Relaxed surfaces of WCs2RbCuS4Se (P21/m)

Miller indices refer to the conventional cell with roughly a = 9.8 Å, b = 7.0 Å, c = 10.2 Å, beta = 107.3°. A slab's termination, or an adsorbate's site, needn't be the most stable one. Unless it was free, the lattice is the bulk crystal's, which may come from another functional.

A (100) slab (8 Cs, 4 Cu, 4 Rb, 16 S, 4 Se and 4 W atoms), relaxed in r2SCAN+rVV10:
40
Lattice="6.9702 0 0 0 10.1702 0 0 0 33.0815" pbc="T T F"
S 3.505 1.149 8.189
S 6.95 1.149 8.189
Cs 5.228 8.29 8.796
Cs 1.743 4.377 9.071
W 1.743 0.423 9.245
S 1.743 8.381 9.33
Se 5.228 5.146 10.469
Rb 5.228 1.835 11.03
S 1.743 1.297 11.273
Cu 3.496 5.183 11.924
Cu 6.959 5.183 11.924
S 5.228 8.896 12.411
Rb 1.743 8.432 12.657
Se 1.743 5.182 13.352
S 5.228 1.796 14.357
W 5.228 9.767 14.426
Cs 1.743 2.017 14.916
Cs 5.228 5.738 14.916
S 0.023 9.073 15.516
S 3.463 9.073 15.516
S 3.508 4.076 17.566
S 6.948 4.076 17.566
Cs 5.228 0.962 18.166
Cs 1.743 7.411 18.165
S 1.743 1.182 18.725
W 1.743 3.382 18.656
Se 5.228 7.967 19.73
Rb 5.228 4.717 20.425
S 1.743 4.253 20.67
Cu 0.011 7.966 21.157
Cu 3.474 7.966 21.157
S 5.228 1.681 21.808
Rb 1.743 1.144 22.052
Se 1.743 8.003 22.612
W 5.228 2.556 23.837
S 5.228 4.768 23.751
Cs 5.228 8.772 24.011
Cs 1.743 4.859 24.286
S 0.02 1.83 24.893
S 3.465 1.83 24.893

A (001) slab (8 Cs, 4 Cu, 4 Rb, 16 S, 4 Se and 4 W atoms), relaxed in r2SCAN+rVV10 with the first 16 atoms held:
40
Lattice="6.9702 0 0 0 9.8288 0 0 0 33.5175" pbc="T T F"
S 5.228 2.919 12.528
Cs 5.228 6.285 14.409
S 1.743 6.91 14.364
W 5.228 2.322 14.647
S 5.228 0.138 14.868
Rb 1.743 0.232 15.399
S 0.023 3.152 15.636
S 3.462 3.152 15.636
Se 5.228 6.907 17.882
Cs 1.743 5.265 17.966
Cu 0 8.288 18.292
Cu 3.485 8.288 18.292
Cs 5.228 1.482 18.618
Se 1.743 9.668 18.702
S 3.508 3.594 20.948
S 6.947 3.594 20.948
Se 5.228 0.192 8.173
Cs 1.743 8.485 8.353
Cu 0.002 1.561 8.622
Cu 3.483 1.561 8.622
Se 1.743 2.976 8.909
Cs 5.228 4.419 9.097
S 3.508 6.682 11.251
S 6.947 6.682 11.251
Rb 5.228 9.607 11.477
S 1.743 9.689 12.021
W 1.743 7.506 12.246
Cs 1.743 3.519 12.435
Rb 5.228 6.493 21.163
S 1.743 6.61 21.727
W 1.743 4.428 21.939
Cs 1.743 0.443 22.174
S 5.228 9.596 22.205
Cs 5.228 3.071 24.08
S 1.743 3.835 24.059
W 5.228 8.973 24.326
S 5.228 6.768 24.516
Rb 1.743 6.98 25.147
S 0.019 0.002 25.279
S 3.466 0.002 25.279

A (12-1) slab (16 Cs, 8 Cu, 8 Rb, 32 S, 8 Se and 8 W atoms), relaxed in r2SCAN+rVV10 with the first 30 atoms held:
80
Lattice="11.8088 0 0 0.5782 17.575 0 0 0 30.2796" pbc="T T F"
Cs 5.091 3.669 12.851
W 3.881 11.98 13.057
Rb 7.929 11.71 13.173
S 1.247 2.715 13.263
Cu 3.097 6.467 13.54
Cu 9.29 15.254 13.54
S 4.947 10.219 13.817
Rb 10.073 1.224 13.907
W 2.312 0.954 14.024
Cs 1.102 9.265 14.23
S 8.211 3.981 14.589
S 2.595 12.787 14.631
S 1.492 16.968 14.698
Se 8.165 16.771 14.783
Cs 7.428 7.686 14.912
Cs 4.959 15.418 15.368
Se 4.222 6.333 15.496
S 10.895 6.136 15.581
S 9.792 10.316 15.648
S 3.598 1.547 15.691
Cs 11.285 13.839 16.05
W 9.496 4.575 16.256
Rb 1.735 4.305 16.372
S 7.44 12.885 16.462
Cu 3.097 7.849 16.739
Cu 9.29 16.637 16.739
S 10.562 2.814 17.017
Rb 4.458 11.393 17.107
W 8.506 11.124 17.223
Cs 6.717 1.859 17.429
S 9.094 17.545 8.462
Cs 7.508 4.72 8.57
S 10.57 2.896 8.78
S 9.696 7.523 9.196
Se 4.33 4.221 9.498
W 9.572 1.269 9.833
Rb 1.865 2.166 9.942
Cs 11.176 10.876 9.99
S 7.388 10.085 10.181
Cu 2.983 5.484 10.724
Rb 4.433 8.541 10.701
W 8.46 8.284 10.827
S 11.182 0.132 10.938
Cs 7.073 16.483 11.175
S 8.152 2.125 11.276
S 2.61 11.379 11.367
S 7.076 6.711 11.494
Cu 10.62 15.979 11.471
Se 1.682 6.929 11.837
Cs 2.026 15.006 11.777
Cs 10.527 5.09 11.986
Se 10.283 13.833 12.08
S 3.538 0.169 12.369
S 5.289 13.537 12.402
S 9.785 8.831 12.502
S 2.602 14.273 17.777
S 8.271 5.36 17.911
S 7.098 9.566 17.878
Se 2.104 9.27 18.199
Cs 1.282 0.439 18.293
Se 10.705 16.175 18.443
Cs 10.361 8.098 18.503
Cu 1.767 7.125 18.808
S 5.311 16.392 18.785
S 9.777 11.725 18.912
S 3.656 3.404 19.003
Cs 5.314 6.621 19.105
S 0.627 5.397 19.342
W 3.927 14.82 19.452
Cu 8.825 0.044 19.555
Rb 7.954 14.563 19.579
S 4.999 13.019 20.099
Rb 9.944 3.363 20.338
Cs 1.211 12.228 20.289
W 2.237 4.259 20.446
Se 7.479 1.307 20.782
S 2.69 15.581 21.084
S 1.238 2.633 21.5
Cs 4.301 0.809 21.71
S 3.293 5.559 21.817

A (12-1) slab (24 Cs, 12 Cu, 12 Rb, 48 S, 12 Se and 12 W atoms), relaxed in r2SCAN+rVV10 with the first 30 atoms held:
120
Lattice="11.8088 0 0 0.5782 17.575 0 0 0 36.6781" pbc="T T F"
Cs 11.285 13.839 16.05
W 9.496 4.575 16.256
Rb 1.735 4.305 16.372
S 7.44 12.885 16.462
Cu 3.097 7.849 16.739
Cu 9.29 16.637 16.739
S 10.562 2.814 17.017
Rb 4.458 11.393 17.107
W 8.506 11.124 17.223
Cs 6.717 1.859 17.429
S 8.211 5.382 17.831
S 2.595 14.151 17.788
S 7.107 9.562 17.897
Se 1.972 9.366 17.983
Cs 1.235 0.28 18.111
Cs 10.574 8.013 18.567
Se 10.415 16.502 18.696
S 3.598 2.911 18.848
S 5.28 16.306 18.781
S 9.792 11.717 18.89
Cs 5.091 6.434 19.249
W 3.881 14.744 19.455
Rb 7.929 14.475 19.572
S 1.247 5.479 19.661
Cu 8.712 0.444 19.939
Cu 3.097 9.231 19.939
S 4.947 12.983 20.216
Rb 10.073 3.988 20.306
W 2.312 3.718 20.422
Cs 1.102 12.029 20.628
S 10.412 2.335 8.426
Cs 7.5 4.619 8.673
S 9.13 16.818 9.03
S 9.692 7.485 9.181
Se 4.257 4.392 9.667
W 9.562 1.007 9.932
Rb 1.676 2.387 9.95
Cs 11.148 10.899 9.917
S 7.35 10.036 10.142
Rb 4.409 8.415 10.714
Cu 10.378 16.04 10.736
W 8.46 8.269 10.809
Cu 2.886 5.541 10.98
S 11.178 0.183 11.231
S 8.146 2.114 11.197
S 2.616 11.282 11.291
S 7.109 6.685 11.52
Cs 6.839 16.538 11.46
Cs 1.947 14.967 11.722
Se 10.347 13.973 11.797
S 3.261 0.309 12.142
Cs 10.511 5.148 12.058
Se 1.636 6.986 12.154
S 5.274 13.483 12.318
S 9.792 8.867 12.46
Cs 5.144 3.717 12.988
W 3.887 11.903 12.967
Rb 7.992 11.758 13.086
S 1.084 2.794 13.436
Cu 9.427 15.315 13.357
S 4.972 10.18 13.763
W 2.188 0.975 13.941
Cu 3.04 6.627 13.88
Rb 9.962 1.239 14.058
Cs 1.017 9.45 14.41
S 2.6 12.732 14.546
S 8.227 3.979 14.569
S 1.443 16.937 14.65
Se 8.192 16.573 14.778
Cs 7.453 7.677 14.891
Cs 4.887 15.388 15.36
S 3.621 1.444 15.53
S 10.891 6.126 15.574
S 9.759 10.326 15.621
Se 4.342 6.279 15.695
Se 7.467 2.014 20.984
S 0.917 2.167 21.104
S 8.188 6.849 21.148
S 2.628 15.542 21.057
Cs 7.499 10.48 21.318
Cs 4.356 0.616 21.788
Se 4.195 9.295 21.9
S 10.944 8.931 22.028
S 3.582 4.314 22.109
S 9.787 13.136 22.132
Cs 11.37 16.418 22.268
Rb 1.847 7.054 22.62
W 9.621 7.318 22.737
Cu 8.768 1.666 22.798
S 7.415 15.688 22.915
S 10.724 5.499 23.242
Cu 2.96 10.553 23.321
Rb 4.395 14.11 23.592
Cs 6.665 4.576 23.691
W 8.5 13.965 23.711
S 2.595 17.001 24.218
S 7.113 12.385 24.36
Se 10.173 1.307 24.524
S 8.548 7.984 24.536
Cs 1.298 3.145 24.62
Se 2.04 11.895 24.881
Cs 10.44 10.901 24.956
S 4.7 1.608 25.158
Cs 5.548 9.33 25.218
S 0.631 8.11 25.447
S 9.771 14.586 25.387
S 3.663 6.179 25.481
Cu 8.923 2.752 25.698
W 3.349 0.024 25.869
Cu 2.009 9.828 25.942
Rb 7.978 17.453 25.964
S 5.037 15.832 26.536
Rb 10.133 5.906 26.728
W 2.247 7.286 26.746
Cs 1.239 14.969 26.761
Se 7.552 3.901 27.012
S 2.117 0.808 27.497
S 3.257 9.05 27.648
Cs 4.308 3.674 28.005
S 1.397 5.958 28.252

A (10-2) slab (12 Cs, 6 Cu, 6 Rb, 24 S, 6 Se and 6 W atoms), relaxed in r2SCAN+rVV10:
60
Lattice="6.9702 0 0 0 19.2009 0 0 0 30.9851" pbc="T T F"
S 1.743 2.197 8.262
Cs 1.743 5.87 8.338
Rb 1.743 18.094 8.926
S 5.228 18.352 9.277
Cs 1.743 12.246 9.541
Se 5.228 10.656 9.904
S 0.043 15.367 10.179
S 3.442 15.367 10.179
W 1.743 2.692 10.392
Cu 3.506 9.331 10.496
Cu 6.949 9.331 10.496
W 5.228 16.576 10.563
S 3.495 3.924 10.851
S 6.96 3.924 10.851
Se 1.743 8.01 11.022
S 1.743 0.887 11.654
Rb 5.228 1.234 11.936
Cs 5.228 6.696 12.148
Cs 5.228 13.136 12.615
S 5.228 17.172 12.683
S 1.743 12.586 13.085
Cs 1.743 16.75 13.09
Rb 1.743 9.422 14.021
Cs 1.743 3.885 14.264
S 5.228 9.813 14.399
Se 5.228 2.498 15.067
W 1.743 13.297 15.167
Cu 0 1.116 15.493
Cu 3.485 1.116 15.493
S 0.025 6.895 15.474
S 3.46 6.895 15.474
S 3.51 14.537 15.511
S 6.945 14.537 15.511
W 5.228 8.135 15.818
Se 1.743 18.934 15.918
S 1.743 11.619 16.586
Cs 5.228 17.547 16.721
Rb 5.228 12.01 16.964
Cs 5.228 4.682 17.895
S 5.228 8.846 17.9
S 1.743 4.26 18.302
Cs 1.743 8.296 18.37
Cs 1.743 14.736 18.837
Rb 1.743 0.997 19.049
S 5.228 1.344 19.331
Se 5.228 13.422 19.963
S 0.01 17.508 20.134
S 3.475 17.508 20.134
W 1.743 4.856 20.422
Cu 0.021 12.101 20.489
Cu 3.464 12.101 20.489
W 5.228 18.741 20.593
S 3.528 6.065 20.806
S 6.927 6.065 20.806
Se 1.743 10.776 21.081
Cs 5.228 9.186 21.445
S 1.743 3.08 21.708
Rb 5.228 3.338 22.059
Cs 5.228 15.562 22.647
S 5.228 0.034 22.723

A (110) slab (8 Cs, 4 Cu, 4 Rb, 16 S, 4 Se and 4 W atoms), relaxed in r2SCAN+rVV10 with the first 13 atoms held:
40
Lattice="10.1702 0 0 2.9789 11.6754 0 0 0 28.4517" pbc="T T F"
S 9.039 5.037 12.055
S 8.856 1.492 12.492
Rb 1.791 0.388 13.313
S 4.11 8.747 13.638
Se 8.036 11.561 13.688
Cs 1.992 5.596 13.782
Cu 5.085 2.081 14.226
Cs 11.158 10.24 14.67
Se 5.113 4.276 14.764
S 9.039 7.089 14.814
Rb 8.379 3.773 15.139
S 1.314 2.669 15.96
S 4.11 10.8 16.397
Cs 2.042 1.341 8.343
S 9.105 2.843 9.209
Se 5.067 0.281 9.271
Rb 11.193 11.318 9.762
S 4.175 10.262 10.407
S 4.227 6.696 10.728
Cs 5.755 3.523 10.957
W 9.749 3.11 11.282
Cs 7.532 8.532 11.322
S 1.775 3.032 11.39
Cu 5.019 0.231 11.478
W 3.424 8.548 11.548
S 11.396 8.5 11.535
Cs 5.644 7.532 16.37
W 9.696 7.23 16.9
Cu 5.296 3.885 16.954
S 11.876 7.377 16.961
S 8.432 1.127 17.119
Cs 4.444 0.48 17.19
W 0.46 1.053 17.186
S 8.785 8.984 17.812
S 9.125 5.376 18.048
Cu 7.161 4.681 18.42
Rb 2.142 4.484 18.564
Se 5.342 3.626 19.215
S 1.151 1.323 19.26
Cs 8.095 1.721 20.389

A (110) slab (12 Cs, 6 Cu, 6 Rb, 24 S, 6 Se and 6 W atoms), relaxed in r2SCAN+rVV10 with the first 13 atoms held:
60
Lattice="10.1702 0 0 2.9789 11.6754 0 0 0 34.0434" pbc="T T F"
Rb 8.379 3.773 15.139
S 1.314 2.669 15.96
S 4.11 10.8 16.397
Cs 5.691 7.592 16.641
S 11.93 7.209 16.925
W 9.729 7.269 16.881
Cu 5.085 4.161 17.022
S 8.411 1.113 17.118
W 0.441 1.054 17.162
Cs 4.48 0.731 17.403
S 9.039 9.198 17.647
S 8.856 5.653 18.084
Rb 1.791 4.549 18.905
Cs 2.166 1.403 8.397
S 9.155 2.765 9.191
Rb 11.143 11.347 9.838
Se 4.986 0.359 9.897
S 4.137 10.329 10.302
S 4.256 6.756 10.434
Cs 5.742 3.646 11.162
W 9.781 3.12 11.259
S 1.804 3.061 11.384
W 3.463 8.546 11.386
S 11.433 8.47 11.444
Cs 7.546 8.532 11.559
S 9.044 5.063 11.943
Cu 5.151 0.27 12.103
S 8.91 1.557 12.552
Rb 1.86 0.336 13.244
S 4.229 8.649 13.452
Cs 2.009 5.657 13.672
Se 8.016 11.309 14.248
Cu 5.112 1.904 14.302
Cs 11.295 10.182 14.573
Se 5.072 4.13 14.772
S 9.035 7.103 14.82
S 1.117 1.246 19.247
Se 5.098 4.164 19.293
Cs 12.04 9.847 19.359
Cu 5.073 6.36 19.843
Se 5.103 8.593 20.195
Cs 8.187 2.685 20.289
Rb 8.407 7.863 20.616
S 8.832 11.297 20.696
S 11.506 6.741 21.477
S 1.166 3.261 22.123
Cs 5.491 11.667 22.149
Cu 5.286 7.985 22.34
S 8.45 5.281 22.739
S 11.76 11.615 22.709
Cs 4.524 4.475 22.804
W 10.649 5.216 22.809
W 9.585 11.332 22.752
S 9.177 9.336 23.722
S 5.612 1.253 23.856
Cu 7.157 8.711 23.882
Rb 12.367 8.642 24.047
Se 5.316 7.639 24.591
S 11.357 5.575 24.861
Cs 8.176 6.078 26.004

A (010) slab (16 Cs, 8 Cu, 8 Rb, 32 S, 8 Se and 8 W atoms), relaxed in r2SCAN+rVV10 with the first 34 atoms held:
80
Lattice="10.1702 0 0 -4.2124 18.7331 0 0 0 30.3669" pbc="T T F"
Rb 8.379 0.813 13.441
Se 5.113 1.44 13.441
Cs 1.992 3.085 13.441
Cs 7.459 6.387 13.441
W 3.42 6.79 13.441
S 1.219 6.864 13.441
S 4.293 8.804 13.441
Rb 1.188 10.179 13.441
Se -2.078 10.807 13.441
Cs 4.97 12.452 13.441
Cs 0.267 15.754 13.441
S 4.198 16.23 13.441
W 6.399 16.156 13.441
S -2.899 18.17 13.441
Cu 5.085 0 15.183
S 9.039 3.667 15.16
S 4.11 5.699 15.207
Cu -2.106 9.367 15.183
S 1.847 13.034 15.16
S -3.081 15.066 15.207
S 8.856 0.563 16.926
S 1.76 2.503 16.926
W -0.441 2.577 16.926
Cs 5.691 2.98 16.926
Cs 0.987 6.281 16.926
Se 8.036 7.927 16.926
Rb 4.77 8.554 16.926
S 1.665 9.929 16.926
W 2.538 11.943 16.926
S 4.739 11.869 16.926
Cs -1.501 12.346 16.926
Cs 3.966 15.648 16.926
Se 0.845 17.293 16.926
Rb -2.421 17.92 16.926
S 8.908 3.339 8.104
S 1.791 12.766 8.101
S 1.814 2.622 9.81
Cs -1.45 11.631 9.771
W -0.372 2.477 9.871
Cs 0.82 6.309 9.887
W 2.555 11.809 9.891
S 4.767 11.826 9.881
Cs 4.011 15.314 9.851
Se 1.08 17.411 9.922
S 9.243 0.302 10.087
Cs 5.756 3.192 10.051
Se 8.003 7.818 10.147
Rb 4.872 8.561 10.054
S 1.773 9.762 10.05
Cu 2.967 18.593 10.084
Rb -2.098 18.013 10.188
S 9.041 3.577 11.61
S 4.056 5.729 11.621
S 1.846 12.968 11.627
S -3.072 15.097 11.64
Cu 5.288 0.017 11.734
Cu 8.03 9.196 11.885
Cu 5.119 0.17 18.482
Cu 7.861 9.35 18.633
S 9.093 3.637 18.745
S 1.839 13.003 18.727
S -3.079 15.132 18.739
S 4.108 5.79 18.757
Se 5.146 1.549 20.22
Rb 0.864 10.087 20.179
Rb 8.277 0.805 20.313
Cs 7.393 6.174 20.316
S 3.906 9.064 20.28
Cu 5.97 9.507 20.283
S -3.007 18.337 20.317
Se -2.313 10.688 20.445
Cs 2.159 3.057 20.48
W 3.351 6.889 20.496
Cs 4.926 12.785 20.516
S 4.17 16.274 20.486
W 6.382 16.291 20.476
S 1.165 6.745 20.557
Cs 0.216 16.469 20.596
S 4.241 6.028 22.263
S -3.025 15.334 22.266

A (11-1) slab (24 Cs, 12 Cu, 12 Rb, 48 S, 12 Se and 12 W atoms), relaxed in r2SCAN+rVV10 with the first 50 atoms held:
120
Lattice="12.0494 0 0 -1.0431 20.8962 0 0 0 32.2023" pbc="T T F"
S 2.086 9.968 12.608
S 7.589 20.416 12.608
Cs 6.249 2.463 13.282
Cs -0.298 12.911 13.282
Cu 2.775 2.038 13.464
Cu 8.278 12.487 13.464
Cs 11.35 1.614 13.646
Cs 4.804 12.062 13.646
S 8.966 4.557 14.32
S 0.397 5.382 14.325
S 2.42 15.005 14.32
S 5.9 15.83 14.325
Cs 7.652 7.921 14.407
Cs 1.106 18.369 14.407
S 4.075 8.92 15.21
S 9.579 19.368 15.21
Se 2.657 0.829 15.37
Rb 0.699 8.593 15.388
Se 8.16 11.277 15.37
Rb 6.202 19.041 15.388
S 4.906 5.449 15.511
S 10.41 15.897 15.511
W 10.665 5.116 15.58
W 4.119 15.564 15.58
Cu 4.791 0.977 16.101
Cu 10.294 11.425 16.101
W 4.42 7.286 16.623
W 9.923 17.734 16.623
S 10.178 6.953 16.692
S 3.632 17.401 16.692
Se 6.925 1.124 16.832
Rb 2.337 3.808 16.814
Se 0.379 11.572 16.832
Rb 7.84 14.256 16.814
S 11.009 3.481 16.992
S 4.463 13.929 16.992
Cs 7.432 4.481 17.795
Cs 0.886 14.929 17.795
S 2.638 7.019 17.877
S 6.118 7.844 17.882
S 8.142 17.467 17.877
S -0.428 18.292 17.882
Cs 10.281 0.339 18.556
Cs 3.734 10.788 18.556
Cu 0.261 10.363 18.738
Cu 5.764 20.811 18.738
Cs 8.836 9.938 18.92
Cs 2.29 20.386 18.92
S 0.949 2.434 19.594
S 6.452 12.882 19.594
Cs 7.729 4.019 8.676
S 4.976 6.839 8.91
Cs 1.283 14.316 8.899
S 10.465 17.488 8.983
S 1.952 17.994 9.069
S 8.479 7.542 9.159
Cs 3.633 10.104 9.155
Cs 9.25 20.774 9.318
Se 11.168 3.54 9.774
Cu 0.338 5.476 9.849
Rb 3.424 0.306 9.931
S 6.735 0.863 9.882
S 0.108 11.034 9.862
Rb 8.772 10.756 10.077
S 6.407 18.248 10.066
S 0.86 7.524 10.213
W 6.601 7.328 10.276
Se 4.257 13.281 10.285
W 0.124 17.882 10.274
Cu 1.129 3.333 10.784
Cu 6.401 13.484 10.917
W 5.926 20.02 11.233
W 0.405 9.412 11.31
S 6.14 9.171 11.384
S -0.219 19.768 11.379
Rb 3.957 16.379 11.51
Se 3.206 3.192 11.584
Se 8.558 13.672 11.578
S 6.82 5.665 11.708
S 0.333 16.224 11.705
Rb 10.106 6.141 11.791
Cs 8.857 17.043 12.427
S 4.114 19.71 12.429
Cs 3.391 6.585 12.496
S 10.673 9.267 12.572
S 4.412 3.135 19.63
Cs 11.694 5.816 19.706
S 9.927 13.587 19.774
Cs 5.184 16.254 19.775
Rb 4.978 6.26 20.411
S 8.265 6.736 20.495
S 1.659 17.073 20.497
Se -0.17 9.21 20.618
Se 5.484 19.625 20.624
Rb 10.084 16.919 20.693
S 8.945 3.23 20.819
S 2.211 13.529 20.823
W 2.63 2.989 20.892
W 8.116 13.278 20.97
Cu 7.641 19.813 21.286
Cu 1.906 9.069 21.419
W 8.484 5.073 21.927
W 1.869 15.416 21.929
Se 9.785 20.016 21.918
S 2.175 4.878 21.989
Rb 6.313 1.645 22.125
S 7.635 15.05 22.136
S 2.927 1.367 22.341
S 8.35 11.538 22.321
Rb -0.389 12.095 22.272
Cu 2.697 6.925 22.354
Se 3.917 8.862 22.428
Cs 4.792 12.524 22.884
Cs 11.452 2.297 23.047
S 6.606 4.86 23.044
S 0.041 15.303 23.133
S 3.576 15.809 23.22
S 10.108 5.562 23.293
Cs 0.709 18.982 23.304
Cs 7.356 8.382 23.526

A (101) slab (8 Cs, 4 Cu, 4 Rb, 16 S, 4 Se and 4 W atoms), relaxed in r2SCAN+rVV10:
40
Lattice="6.9702 0 0 0 16.1441 0 0 0 26.4317" pbc="T T F"
S 5.228 11.299 8.027
S 5.228 7.684 8.215
Cs 1.743 11.96 8.599
Cs 1.743 2.315 8.788
Rb 1.743 7.291 8.936
W 5.228 9.546 9.347
Se 5.228 3.794 9.55
S 3.501 15.141 9.557
S 6.954 15.141 9.557
S 0.033 9.622 10.645
S 3.452 9.622 10.645
Cu 3.508 4.621 10.757
Cu 6.947 4.621 10.757
W 1.743 15.139 10.854
Rb 5.228 1.1 11.558
Cs 5.228 12.734 11.725
Se 1.743 5.556 11.83
S 1.743 0.816 12.101
S 1.743 13.309 12.074
Cs 5.228 7.008 12.651
Cs 1.743 9.136 13.781
S 5.228 15.329 14.33
S 5.228 2.835 14.357
Se 5.228 10.588 14.601
Cs 1.743 3.41 14.706
Rb 1.743 15.045 14.874
W 5.228 1.005 15.578
Cu 0.023 11.524 15.674
Cu 3.462 11.524 15.674
S 3.518 6.522 15.787
S 6.937 6.522 15.787
S 0.016 1.003 16.875
S 3.469 1.003 16.875
Se 1.743 12.35 16.882
W 1.743 6.598 17.085
Rb 5.228 8.853 17.496
Cs 5.228 13.829 17.644
Cs 5.228 4.184 17.833
S 1.743 8.46 18.216
S 1.743 4.845 18.404

A (22-1) slab (16 Cs, 8 Cu, 8 Rb, 32 S, 8 Se and 8 W atoms), relaxed in r2SCAN+rVV10 with the first 40 atoms held:
80
Lattice="12.0494 0 0 2.9889 19.4993 0 0 0 30.8707" pbc="T T F"
W 12.437 10.626 12.818
S 6.146 10.324 12.974
Cs 10.167 0.58 13.339
Se 10.674 4.072 13.359
Cs 11.752 14.521 13.733
S 6.59 1.759 13.842
Rb 10.354 7.33 13.943
S 2.086 11.505 13.88
S 5.9 17.613 13.947
Cu 0.759 4.411 14.022
Cu 8.278 14.161 14.022
Rb 3.213 1.493 14.101
S 10.656 10.709 14.097
S 6.977 7.064 14.203
S 14.47 16.817 14.165
Cs 4.804 13.801 14.312
Se 2.893 4.751 14.686
Cs 3.4 8.243 14.706
S 10.41 17.997 15.07
W 4.119 17.696 15.227
W 6.934 0.568 15.644
S 0.643 0.266 15.8
Cs 7.652 10.02 16.165
Se 8.16 13.512 16.185
Cs 6.249 4.462 16.558
S 8.633 1.446 16.706
S 4.075 11.2 16.668
Cu 2.775 4.102 16.848
S 12.446 7.554 16.773
Cu 10.294 13.852 16.848
Rb 7.84 16.771 16.769
S 5.153 0.65 16.923
Rb 12.748 10.933 16.927
S 8.966 6.759 16.991
S 4.463 16.504 17.029
Cs 11.35 3.743 17.138
Se 12.428 14.192 17.512
Cs 12.936 17.684 17.532
S 4.906 7.939 17.896
W 10.665 7.637 18.053
S 1.804 2.927 8.565
S 6.246 19.195 9.091
W 2.623 1.555 10.014
Cs 3.583 10.747 10.506
Se 4.698 13.908 10.859
Rb 4.241 17.114 10.947
Cs 2.206 5.504 11.03
S 12.086 11.821 11.028
S 4.316 2.489 11.067
S 5.04 7.426 11.192
S 8.519 8.252 11.22
Rb 8.726 11.677 11.298
S 1.038 0.993 11.538
Cu 6.725 14.533 11.5
Cs 7.299 4.514 11.681
Cs 8.579 18.467 11.736
Se 8.853 15.018 12.014
Cu 12.214 2.812 12.25
S 12.937 8.557 12.245
W 6.674 8.279 12.389
W 4.378 9.984 18.482
S 10.165 9.706 18.626
Cu 10.889 15.452 18.621
Se 2.2 3.245 18.857
Cs 5.463 19.296 19.135
Cs 3.754 13.749 19.189
S 10.015 17.271 19.333
Cu 4.328 3.73 19.371
Rb 2.327 6.587 19.573
S 2.534 10.011 19.651
S 6.013 10.838 19.679
S 11.016 6.442 19.843
Cs 8.847 12.759 19.841
S 6.736 15.774 19.803
Rb 6.812 1.149 19.924
Se 6.355 4.355 20.012
Cs 7.47 7.516 20.365
W 8.43 16.708 20.857
S 7.796 18.568 21.78
S 9.248 15.337 22.306

A (22-1) slab (24 Cs, 12 Cu, 12 Rb, 48 S, 12 Se and 12 W atoms), relaxed in r2SCAN+rVV10 with the first 40 atoms held:
120
Lattice="12.0494 0 0 2.9889 19.4993 0 0 0 36.5226" pbc="T T F"
W 6.934 0.568 15.644
S 0.643 0.266 15.8
Cs 7.652 10.02 16.165
Se 8.16 13.512 16.185
Cs 6.249 4.462 16.558
S 8.633 1.446 16.706
S 4.075 11.2 16.668
Cu 2.775 4.102 16.848
S 12.446 7.554 16.773
Cu 10.294 13.852 16.848
Rb 7.84 16.771 16.769
S 5.153 0.65 16.923
Rb 12.748 10.933 16.927
S 8.966 6.759 16.991
S 4.463 16.504 17.029
Cs 11.35 3.743 17.138
Se 12.428 14.192 17.512
Cs 12.936 17.684 17.532
S 4.906 7.939 17.896
W 10.665 7.637 18.053
W 4.42 10.008 18.47
S 10.178 9.706 18.626
Se 2.657 3.454 19.011
Cs 5.138 19.461 18.991
Cs 3.734 13.903 19.384
S 10.622 1.141 19.494
S 6.118 10.887 19.532
Rb 2.337 6.712 19.595
S 9.932 16.995 19.599
Cu 4.791 3.793 19.674
S 2.638 10.091 19.749
Cu 12.31 13.543 19.674
Rb 7.245 0.875 19.753
S 6.452 16.199 19.817
S 11.009 6.446 19.855
Cs 8.836 13.183 19.964
Se 6.925 4.133 20.338
Cs 7.432 7.625 20.358
S 14.441 17.379 20.722
W 8.151 17.077 20.879
S 5.607 19.429 8.942
S 0.973 3.173 9.461
W 2.262 1.575 10.315
Cs 3.72 10.995 10.537
S 5.246 7.645 10.886
S 4.163 2.445 11.014
S 12.101 11.828 11.011
Rb 4.374 17.027 11.019
Se 5.39 13.913 11.065
Cs 2.485 5.654 11.201
S 8.691 8.469 11.272
Cu 12.234 2.75 11.527
Cs 7.388 4.498 11.529
Rb 8.734 11.945 11.468
Cs 8.476 18.615 11.635
Cu 7.262 14.828 11.84
S 1.155 0.782 12.085
S 12.948 8.54 12.176
W 6.768 8.385 12.287
Se 9.404 15.373 12.266
W 12.458 10.598 12.772
Se 10.746 3.907 12.883
S 6.181 10.378 12.995
Cs 10.078 0.463 13.472
S 6.603 1.772 13.817
S 2.147 11.43 13.839
Cu 0.705 4.229 13.862
Rb 10.437 7.216 13.914
Cs 12.248 14.381 13.883
S 6.93 7.013 14.015
S 2.593 16.866 13.974
S 10.707 10.656 14.1
S 6.058 17.673 14.075
Cu 8.681 14.466 14.2
Rb 3.319 1.604 14.292
Cs 4.961 13.761 14.493
Se 2.714 4.828 14.719
Cs 3.493 8.299 14.653
S 10.389 18.013 15.053
W 4.192 17.716 15.218
W 13.882 19.428 21.305
S 7.684 19.132 21.47
Se 12.371 12.817 21.804
Cs 11.592 9.346 21.87
Cs 10.124 3.884 22.03
Rb 11.766 16.041 22.231
Cu 6.404 3.179 22.322
S 4.378 6.989 22.423
S 12.016 19.471 22.447
S 0.443 0.779 22.549
S 8.155 10.632 22.507
Cs 2.837 3.264 22.64
Rb 4.647 10.43 22.609
S 12.938 6.215 22.684
Cu 2.33 13.416 22.661
S 8.481 15.874 22.706
Cs 5.006 17.182 23.051
S 8.904 7.268 23.527
Se 4.339 13.738 23.64
W 2.627 7.048 23.75
W 8.317 9.26 24.235
Se 5.68 2.272 24.257
S 2.137 9.105 24.346
S 13.93 16.863 24.437
Cu 7.823 2.817 24.683
Cs 9.598 18.529 24.887
Cs 7.697 13.147 24.994
Cu 2.851 14.895 24.995
Rb 6.351 5.7 25.055
S 6.393 9.176 25.25
Cs 12.6 11.992 25.322
Rb 10.711 0.618 25.504
Se 9.695 3.732 25.458
S 2.984 5.818 25.512
S 10.922 15.201 25.509
S 9.839 10 25.637
Cs 11.365 6.65 25.985
W 12.823 16.07 26.207
S 14.112 14.472 27.062
S 12.467 17.715 27.58
